Relaxed structures from a DFT study of these cases:
- bulk polar (Pca21) Hf0.5Zr0.5O2; ordered alloy, stress-free
- bulk bcc W; stress-free
- a shorted capacitor of polar (Pca21) Hf0.5Zr0.5O2 (001) between W(110) electrodes; 8 cation planes thick, ordered alloy, bcc W strained to fit the film, abrupt single-domain model

They can include metastable forms, forms that only their symmetry keeps from distorting, and reference structures, such as a clean host or a free molecule. Many lattices were held, and may come from another functional. Learned potentials proposed many of the starting structures, and made any amorphous part.

A periodic stack of film and electrode (21 Hf, 93 O, 55 W, 6 Y and 21 Zr atoms), relaxed in r2SCAN+rVV10 with its third lattice vector free:
196
Lattice="5.2453 0 0 0.0046 15.1053 0 1.7995 2.9038 31.9349" pbc="T T T"
Hf 5.096 10.038 0.032
O 0.761 6.613 0.589
O 3.388 11.022 0.627
O 3.374 0.957 0.656
O 0.756 1.55 0.754
O 3.45 5.998 0.77
O 0.827 11.612 0.813
O 1.396 8.985 1.073
O 4.003 13.624 1.121
O 1.364 14.099 1.141
O 3.994 3.541 1.162
O 1.351 4.039 1.157
O 4.028 8.636 1.169
Hf 0.146 2.619 2.445
Hf 0.139 7.605 2.401
Zr 2.729 10.037 2.415
Hf 0.144 12.723 2.448
Zr 2.757 15.073 2.416
Zr 2.771 4.932 2.47
O 1.893 6.652 3.134
O 4.518 0.955 3.203
O 1.897 1.637 3.199
O 4.527 5.979 3.224
O 4.497 11.035 3.166
O 1.874 11.693 3.225
O 1.143 9.002 3.642
O 3.836 3.599 3.724
O 1.187 3.984 3.719
O 3.788 8.666 3.675
O 3.814 13.697 3.693
O 1.18 14.068 3.706
Zr 2.44 7.643 4.945
Hf 5.052 10.004 4.936
Zr 2.434 2.609 4.999
Hf 5.06 4.954 4.993
Zr 2.436 12.695 4.984
Hf 5.053 15.038 4.975
O 3.308 0.916 5.713
O 0.674 1.607 5.732
O 3.301 5.946 5.687
O 0.681 6.643 5.701
O 3.318 10.995 5.689
O 0.677 11.675 5.723
O 4.026 8.635 6.212
O 1.382 9.019 6.198
O 4.021 13.671 6.248
O 1.374 14.057 6.25
O 4.015 3.594 6.259
O 1.37 3.981 6.255
Hf 5.391 2.623 7.52
Zr 2.77 4.973 7.515
Hf 5.393 7.663 7.48
Zr 2.768 10.009 7.485
Hf 5.396 12.695 7.506
Zr 2.771 15.039 7.522
O 1.897 1.636 8.233
O 4.533 5.977 8.235
O 1.901 6.681 8.197
O 4.522 11.021 8.247
O 1.898 11.706 8.229
O 4.523 0.944 8.27
O 3.832 8.644 8.745
O 1.187 9.028 8.747
O 3.833 3.604 8.785
O 1.191 3.988 8.785
O 3.835 13.675 8.788
O 1.19 14.057 8.791
Hf 5.058 4.955 10.037
Zr 2.444 7.647 10.016
Hf 5.065 9.996 10.019
Zr 2.442 12.683 10.048
Zr 2.443 2.609 10.051
Hf 5.06 15.024 10.053
O 3.3 5.938 10.736
O 0.683 1.596 10.796
O 0.678 6.641 10.75
O 3.319 10.988 10.755
O 0.695 11.661 10.813
O 3.313 16.014 10.778
O 4.021 3.589 11.317
O 1.374 3.97 11.311
O 4.024 8.632 11.271
O 1.381 9.006 11.277
O 4.026 13.662 11.331
O 1.383 14.043 11.329
Hf 5.39 7.653 12.542
Hf 5.402 2.618 12.579
Zr 2.775 4.965 12.569
Zr 2.767 9.997 12.555
Hf 5.413 12.703 12.592
Zr 2.779 15.035 12.6
O 1.888 1.621 13.331
O 4.53 5.959 13.293
O 1.892 6.666 13.275
O 4.492 11.048 13.349
O 1.876 11.676 13.374
O 4.528 16.046 13.359
O 1.217 4.002 13.846
O 3.857 8.622 13.782
O 1.207 9.044 13.799
O 3.854 3.567 13.856
O 3.867 13.651 13.878
O 1.228 14.069 13.877
Hf 4.986 4.905 15.122
Zr 2.364 7.669 15.103
Hf 5.025 9.989 15.094
Hf 5.019 15 15.146
Zr 2.374 2.663 15.159
Zr 2.412 12.688 15.182
O 3.664 6.282 15.914
O 1.005 6.293 15.964
O 1.055 16.353 16.039
O 3.681 16.388 16.027
O 1.089 11.299 16.097
O 3.708 11.338 16.105
O 3.729 8.868 16.222
O 1.03 8.795 16.285
O 1.063 3.772 16.369
O 3.676 3.832 16.396
O 1.114 13.832 16.389
O 3.749 13.893 16.398
Y 4.982 2.444 17.517
Y 2.325 5.244 17.514
Y 4.928 7.479 17.467
Y 2.405 9.967 17.541
Y 5.042 12.499 17.514
Y 2.401 15.215 17.551
O 2.549 7.48 18.069
O 1.57 1.896 18.891
O 4.288 15.703 18.862
W 2.453 7.478 20.035
W 3.369 2.049 20.265
W 5.89 3.388 20.306
W 5.335 6.049 20.303
W 4.251 11.55 20.331
W 1.465 12.938 20.302
W 6.122 15.611 20.321
W 3.053 4.725 20.384
W 4.811 8.847 20.353
W 1.838 10.226 20.429
W 3.789 14.237 20.353
W 1.929 2.63 22.481
W 4.332 4.007 22.486
W 1.485 5.422 22.466
W 3.851 6.782 22.483
W 6.205 8.123 22.492
W 3.338 9.477 22.491
W 5.726 10.885 22.525
W 2.853 12.254 22.527
W 5.243 13.614 22.5
W 2.392 15.007 22.467
W 4.782 16.377 22.474
W 5.747 3.318 24.697
W 2.878 4.692 24.683
W 5.257 6.063 24.677
W 2.402 7.446 24.685
W 4.782 8.819 24.713
W 1.915 10.176 24.728
W 4.304 11.551 24.723
W 1.449 12.942 24.72
W 3.825 14.315 24.716
W 6.213 15.681 24.719
W 3.355 17.041 24.702
W 1.906 2.635 26.947
W 4.285 3.987 26.888
W 6.698 5.379 26.882
W 3.824 6.741 26.879
W 6.188 8.121 26.918
W 3.336 9.507 26.942
W 2.862 12.223 26.912
W 5.247 13.603 26.923
W 4.78 16.372 26.942
W 5.727 10.842 26.959
W 2.399 15.024 26.954
W 5.689 3.401 29.04
W 5.204 5.954 28.975
W 2.45 7.468 28.983
W 6.747 12.955 29.049
W 3.919 14.256 28.99
W 4.251 11.424 29.147
W 3.34 17.144 29.148
W 2.782 4.684 29.15
W 4.787 8.717 29.172
W 1.823 10.038 29.189
W 6.218 15.572 29.206
O 3.167 12.884 30.411
O 5.997 11.621 30.509
O 5.144 17.125 30.524
O 2.458 6.257 30.677
O 5.078 7.149 30.696
O 2.362 16.289 30.771
Zr 4.19 5.518 31.829
Hf 6.824 7.826 31.833
Zr 4.216 15.581 31.819
Zr 4.325 10.451 31.893
Hf 6.854 17.966 31.865

A periodic stack of film and electrode (21 Hf, 93 O, 55 W, 6 Y and 21 Zr atoms), relaxed in r2SCAN+rVV10 with its third lattice vector free:
196
Lattice="5.2453 0 0 0.0046 15.1053 0 0.2554 6.1847 32.1079" pbc="T T T"
O 3.128 0.645 0.523
O 3.153 5.793 0.58
O 0.495 6.81 0.624
O 3.339 11.002 0.612
O 0.579 1.699 0.663
O 1.24 9.246 1.107
O 3.933 3.501 1.244
O 1.296 4.019 1.204
O 3.848 8.561 1.198
O 4.059 13.541 1.241
O 1.339 13.776 1.185
Zr 2.717 4.959 2.43
Hf 0.071 7.707 2.423
Zr 2.731 10.015 2.393
Zr 2.731 15.003 2.417
Hf 0.121 2.647 2.454
Hf 0.078 12.785 2.627
O 4.485 0.906 3.142
O 1.889 1.627 3.134
O 1.847 6.706 3.114
O 1.84 11.731 3.136
O 4.477 6.01 3.179
O 4.493 11.033 3.168
O 3.808 3.618 3.744
O 1.162 4.002 3.738
O 3.789 8.685 3.722
O 1.148 9.048 3.696
O 3.798 13.688 3.771
O 1.169 14.123 3.762
Zr 2.388 7.665 4.943
Zr 2.402 2.648 4.976
Hf 5.01 4.988 4.968
Hf 5.017 9.999 4.963
Zr 2.39 12.683 5.012
Hf 5.004 15.087 5.01
O 0.625 1.653 5.706
O 3.256 5.968 5.684
O 0.634 6.673 5.711
O 3.265 10.996 5.694
O 0.612 11.721 5.684
O 3.258 16.042 5.696
O 1.331 9.045 6.24
O 3.972 3.625 6.262
O 1.329 4.008 6.259
O 3.973 8.648 6.254
O 3.966 13.692 6.27
O 1.323 14.075 6.265
Hf 0.104 2.664 7.515
Zr 2.725 5.004 7.511
Hf 0.114 7.685 7.504
Zr 2.734 10.011 7.517
Hf 0.101 12.716 7.515
Zr 2.723 15.063 7.524
O 1.86 1.674 8.215
O 4.498 5.997 8.24
O 1.866 6.711 8.225
O 4.493 11.022 8.245
O 1.87 11.74 8.194
O 4.497 16.063 8.234
O 3.794 3.631 8.788
O 1.149 4.022 8.789
O 3.801 8.653 8.796
O 1.156 9.054 8.796
O 3.793 13.694 8.79
O 1.149 14.08 8.789
Zr 2.392 2.646 10.04
Hf 5.013 4.995 10.042
Zr 2.393 12.696 10.041
Hf 5.014 15.052 10.035
Zr 2.39 7.679 10.06
Hf 5.01 10.007 10.051
O 3.245 5.956 10.732
O 3.247 10.98 10.74
O 0.616 11.718 10.742
O 3.252 16.028 10.733
O 0.622 6.69 10.775
O 0.623 16.753 10.752
O 3.964 3.62 11.321
O 1.325 4.015 11.312
O 3.967 8.641 11.341
O 3.97 13.682 11.315
O 1.324 14.077 11.312
O 1.32 9.054 11.352
Hf 0.109 2.649 12.547
Zr 2.729 5.005 12.574
Hf 0.127 7.689 12.594
Zr 2.748 10.03 12.597
Hf 0.113 12.706 12.557
Zr 2.735 15.052 12.559
O 4.537 5.947 13.238
O 1.908 6.747 13.248
O 4.54 10.977 13.25
O 1.903 11.781 13.209
O 1.872 16.781 13.231
O 4.504 16.049 13.262
O 1.167 4.013 13.837
O 3.805 13.672 13.845
O 1.152 14.099 13.85
O 3.811 3.6 13.867
O 3.836 8.629 13.886
O 1.193 9.077 13.928
Hf 5.001 4.954 15.059
Zr 2.392 7.7 15.135
Hf 4.998 10.027 15.118
Zr 2.348 12.752 15.086
Hf 4.976 15.051 15.08
Zr 2.388 17.691 15.07
O 3.204 10.989 15.636
O 3.266 5.944 15.676
O 0.609 6.712 15.694
O 0.601 11.755 15.683
O 3.187 15.957 15.699
O 0.58 16.751 15.783
O 1.295 3.933 16.365
O 3.892 8.727 16.44
O 3.924 13.645 16.409
O 1.219 14.154 16.428
O 3.894 3.644 16.457
O 1.252 9.002 16.591
Hf 5.212 7.557 17.539
Zr 2.642 5.001 17.588
Zr 2.701 10.197 17.568
Hf 5.367 12.737 17.592
Hf 5.33 17.77 17.562
Zr 2.773 14.889 17.667
O 2.072 12.127 17.943
O 4.687 10.865 17.988
O 0.707 5.722 18.053
O 3.282 6.881 18.079
O 4.049 16.357 18.136
O 1.418 16.407 18.531
W 0.663 5.42 20.048
W 4.839 10.866 20.032
W 2.071 12.337 20.029
W 3.147 6.868 20.082
W 3.582 4.077 20.225
W 4.405 13.685 20.207
W 1.482 15.04 20.204
W 4.007 16.443 20.172
W 1.263 17.823 20.18
W 2.522 9.554 20.346
W 0.203 8.215 20.361
W 2.094 4.778 22.343
W 0.638 12.966 22.334
W 4.475 6.118 22.388
W 1.615 7.464 22.405
W 3.985 8.878 22.415
W 1.124 10.294 22.397
W 3.506 11.638 22.36
W 3.01 14.362 22.354
W 5.42 15.751 22.364
W 2.56 17.112 22.37
W 4.968 18.5 22.362
W 1.131 17.805 24.549
W 0.644 5.442 24.574
W 3.032 6.807 24.599
W 5.423 8.184 24.596
W 2.557 9.569 24.588
W 4.935 10.939 24.591
W 2.085 12.322 24.565
W 4.468 13.691 24.564
W 1.592 15.042 24.55
W 3.983 16.428 24.575
W 3.511 19.173 24.572
W 2.537 17.082 26.742
W 4.455 6.141 26.801
W 1.6 7.501 26.814
W 3.981 8.856 26.825
W 1.122 10.227 26.791
W 3.504 11.626 26.789
W 0.657 13.01 26.783
W 3.041 14.357 26.782
W 5.432 15.758 26.795
W 4.945 18.495 26.753
W 2.05 19.84 26.799
W 3.977 16.487 28.848
W 3.472 19.05 28.81
W 4.963 11.019 28.894
W 2.019 12.26 28.91
W 0.601 20.646 28.935
W 2.93 6.716 29.048
W 2.592 9.481 28.963
W 4.5 13.673 28.998
W 1.635 14.985 28.967
W 0.242 8.236 29.055
W 1.116 17.776 29.202
O 4.295 9.634 30.309
O 3.443 15.127 30.304
O 4.133 20.333 30.273
O 1.002 17.891 31.117
Y 5.16 16.041 31.824
Y 2.878 18.939 31.852
Y 5.265 11.143 32.03
Y 2.595 13.779 32.016
Y 2.71 8.742 32.061
Y 5.379 21.193 32.067
